Relaxed surfaces of CoZn2Mn9N12 (P3m1)

Miller indices refer to the conventional cell with roughly a = 6.2 Å, c = 7.6 Å. A slab's termination, or an adsorbate's site, needn't be the most stable one. Unless it was free, the lattice is the bulk crystal's, which may come from another functional.

A (0001) slab (2 Co, 18 Mn, 24 N and 4 Zn atoms, net moment 13.2 μB), relaxed in r2SCAN with the first 16 atoms held:
48
Lattice="6.2852 0 0 -3.1426 5.4431 0 0 0 27.7039" pbc="T T F"
N 0 1.744 12.215
N -1.632 4.571 12.215
N 1.632 4.571 12.215
N 3.143 1.814 12.366
Zn 0 3.629 12.83
Mn 1.547 0.893 12.891
Mn 4.739 0.893 12.891
Mn 3.143 3.657 12.891
N 1.59 0.918 14.813
N 4.696 0.918 14.813
N 0 3.629 14.839
N 3.143 3.608 14.813
Co 0 0 15.317
Mn -1.549 2.734 15.475
Mn 1.549 2.734 15.475
Mn 0 5.418 15.475
N 0 3.629 7.246
N 1.63 0.941 7.369
N 4.655 0.941 7.369
N 3.143 3.561 7.369
Co 0 0 7.749
Mn -1.557 2.73 7.775
Mn 1.557 2.73 7.775
Mn 0 5.426 7.775
N -1.52 2.751 9.641
N 1.52 2.751 9.641
N 0 5.383 9.641
N 0 0 9.682
Mn 0 1.781 10.269
Mn -1.6 4.553 10.269
Mn 1.6 4.553 10.269
Zn 3.143 1.814 10.35
N 0 0 17.303
N -1.516 2.753 17.378
N 1.516 2.753 17.378
N 0 5.38 17.378
Mn 0 1.77 17.971
Zn 3.143 1.814 18.022
Mn -1.609 4.558 17.971
Mn 1.609 4.558 17.971
N 0 1.811 19.989
N -1.574 4.537 19.989
N 1.574 4.537 19.989
N 3.143 1.814 20.133
Mn 1.55 0.895 20.339
Mn 4.735 0.895 20.339
Mn 3.143 3.653 20.339
Zn 0 3.629 20.483

A (0001) slab (2 Co, 18 Mn, 24 N and 4 Zn atoms, net moment 22.3 μB), relaxed in r2SCAN with the first 16 atoms held:
48
Lattice="6.2852 0 0 -3.1426 5.4431 0 0 0 27.8061" pbc="T T F"
N 1.59 0.918 12.331
N 4.696 0.918 12.331
N 3.143 3.608 12.331
N 0 3.629 12.357
Co 0 0 12.835
Mn -1.549 2.734 12.993
Mn 1.549 2.734 12.993
Mn 0 5.418 12.993
N 0 0 14.813
N -1.509 2.757 14.885
N 1.509 2.757 14.885
N 0 5.372 14.885
Mn 0 1.762 15.469
Mn -1.617 4.562 15.469
Mn 1.617 4.562 15.469
Zn 3.143 1.814 15.56
N 0 0 7.393
N -1.432 2.802 7.412
N 1.432 2.802 7.412
N 0 5.282 7.412
Mn 0 1.809 7.845
Zn 3.143 1.814 7.759
Mn -1.576 4.538 7.845
Mn 1.576 4.538 7.845
N 0 1.773 9.694
N -1.607 4.556 9.694
N 1.607 4.556 9.694
N 3.143 1.814 9.848
Mn 1.564 0.903 10.392
Mn 4.721 0.903 10.392
Zn 0 3.629 10.358
Mn 3.143 3.637 10.392
N 0 1.78 17.395
N -1.601 4.553 17.395
N 1.601 4.553 17.395
N 3.143 1.814 17.552
Mn 1.549 0.894 18.02
Mn 4.737 0.894 18.02
Mn 3.143 3.655 18.02
Zn 0 3.629 18.14
N 1.534 0.886 20.058
N 4.751 0.886 20.058
N 3.143 3.672 20.058
N 0 3.629 20.203
Co 0 0 20.496
Mn 3.143 0.042 20.649
Mn 1.608 2.7 20.649
Mn 4.677 2.7 20.649

A (01-11) slab (3 Co, 27 Mn, 36 N and 6 Zn atoms, net moment 24.6 μB), relaxed in r2SCAN with the first 24 atoms held:
72
Lattice="6.2852 0 0 -3.1426 9.4075 0 0 0 27.2103" pbc="T T F"
N -1.632 7.283 11.58
N 1.632 7.283 11.58
Mn 3.143 8.364 11.934
Zn 0 8.33 11.992
N 3.143 4.664 12.368
N 0 4.764 12.385
Mn -1.617 5.709 12.707
Mn 1.617 5.709 12.707
N 1.553 2.109 13.056
N 4.732 2.109 13.056
Mn 0 3.195 13.442
Co 3.143 3.051 13.513
N 3.143 9.002 13.741
N 0 8.919 13.886
Mn 1.596 0.556 14.188
Mn 4.689 0.556 14.188
N -1.509 6.277 14.517
N 1.509 6.277 14.517
Zn 3.143 7.373 14.896
Mn 0 7.33 14.991
N 0 3.711 15.269
N 3.143 3.702 15.302
Mn -1.549 4.748 15.631
Mn 1.549 4.748 15.631
N 1.481 3.929 7.305
N 4.804 3.929 7.305
Zn 3.143 4.788 7.727
Mn 0 4.948 7.655
N 0 1.621 8.099
N 3.143 1.67 8.105
Mn 1.528 2.511 8.335
Mn 4.757 2.511 8.335
N -1.5 8.531 8.845
N 1.5 8.531 8.845
Mn 3.143 0.085 9.063
Co 0 0.027 9.179
N 0 5.973 9.281
N 3.143 5.813 9.404
Mn -1.621 6.923 9.702
Mn 1.621 6.923 9.702
N 1.594 3.149 10.06
N 4.691 3.149 10.06
Zn 0 4.318 10.449
Mn 3.143 4.198 10.531
N 3.143 0.575 10.847
N 0 0.587 10.971
Mn 1.587 1.623 11.2
Mn 4.698 1.623 11.2
N 1.61 1.027 16.036
N 4.675 1.027 16.036
Mn 3.143 2.11 16.411
Zn 0 2.094 16.532
N 0 7.841 16.768
N 3.143 7.852 16.836
Mn -1.537 8.865 17.203
Mn 1.537 8.865 17.203
N -1.573 5.361 17.455
N 1.573 5.361 17.455
Mn 3.143 6.327 17.844
Co 0 6.254 17.938
N 3.143 2.827 18.338
N 0 2.692 18.504
Mn 1.516 3.819 18.596
Mn 4.769 3.819 18.596
Zn 3.143 1.092 19.127
N -1.546 9.371 19.137
N 1.546 9.371 19.137
Mn 0 0.996 19.438
N 3.143 6.691 19.642
N 0 6.804 19.762
Mn -1.583 7.672 19.823
Mn 1.583 7.672 19.823

A (01-12) slab (4 Co, 36 Mn, 48 N and 8 Zn atoms, net moment 29.3 μB), relaxed in r2SCAN with the first 48 atoms held:
96
Lattice="6.2852 0 0 0 13.3186 0 0 0 28.4168" pbc="T T F"
N 3.143 1.138 11.836
Mn 1.593 2.236 11.831
Mn 4.692 2.236 11.831
N 3.143 10.066 11.767
N 0 1.141 11.869
N 3.143 5.519 11.919
N 0 5.619 11.902
Mn 1.617 6.617 11.89
Mn 4.668 6.617 11.89
N 0 10.036 11.931
Mn 1.547 11.122 11.868
Mn 4.739 11.122 11.868
N 1.553 3.339 13.419
N 4.732 3.339 13.419
Mn 0 4.491 13.421
N 1.509 7.756 13.408
N 4.776 7.756 13.408
Zn 3.143 8.916 13.399
N 1.51 12.175 13.438
N 4.775 12.175 13.438
Mn 0 13.311 13.412
Co 3.143 4.38 13.536
Mn 0 8.906 13.504
Zn 3.143 13.299 13.478
N 0 1.196 14.903
Mn 1.596 2.252 15.004
Mn 4.689 2.252 15.004
N 0 5.587 14.972
N 3.143 5.59 15.005
Mn 1.549 6.685 14.967
Mn 4.736 6.685 14.967
N 3.143 10.068 15.037
Mn 1.526 11.066 15.026
Mn 4.76 11.066 15.026
N 3.143 1.167 15.067
N 0 9.968 15.055
Zn 0 0.046 16.535
Mn 3.143 4.442 16.547
N 1.633 12.205 16.543
N 4.652 12.205 16.543
Mn 3.143 0.037 16.639
N 1.632 3.305 16.574
N 4.653 3.305 16.574
Zn 0 4.43 16.614
N 1.59 7.788 16.555
N 4.696 7.788 16.555
Mn 3.143 8.94 16.557
Co 0 8.829 16.671
N 1.495 2.879 7.286
N 4.79 2.879 7.286
Mn 0 3.832 7.364
Zn 3.143 3.843 7.382
N 0 5.376 8.425
N 3.143 5.422 8.522
Mn 1.516 1.968 8.832
Mn 4.769 1.968 8.832
N 0 1.035 8.915
N 3.143 1.13 8.889
Mn 1.557 6.352 8.871
Mn 4.728 6.352 8.871
N 1.593 3.192 10.212
N 4.692 3.192 10.212
N 1.595 7.715 10.173
N 4.69 7.715 10.173
Zn 0 4.391 10.296
Mn 3.143 4.412 10.285
Mn 3.143 8.726 10.45
Mn 3.143 13.305 10.353
Zn 0 8.722 10.523
N 1.64 12.288 10.483
N 4.645 12.288 10.483
Co 0 13.243 10.464
N 3.143 10.054 18.04
N 0 10.176 17.974
Mn 1.593 11.07 18.027
Mn 4.692 11.07 18.027
N 3.143 1.077 18.141
Mn 1.508 6.682 18.096
Mn 4.777 6.682 18.096
N 0 1.055 18.244
Mn 1.587 2.18 18.198
Mn 4.698 2.18 18.198
N 3.143 5.674 18.175
N 0 5.579 18.355
N 1.525 12.193 19.436
N 4.76 12.193 19.436
Zn 3.143 4.295 19.505
Mn 0 13.136 19.572
Co 3.143 13.136 19.588
Mn 0 4.304 19.807
N 1.601 3.223 19.901
N 4.684 3.223 19.901
Mn 1.561 1.737 20.982
Mn 4.724 1.737 20.982
N 0 0.746 21.108
N 3.143 0.892 21.132
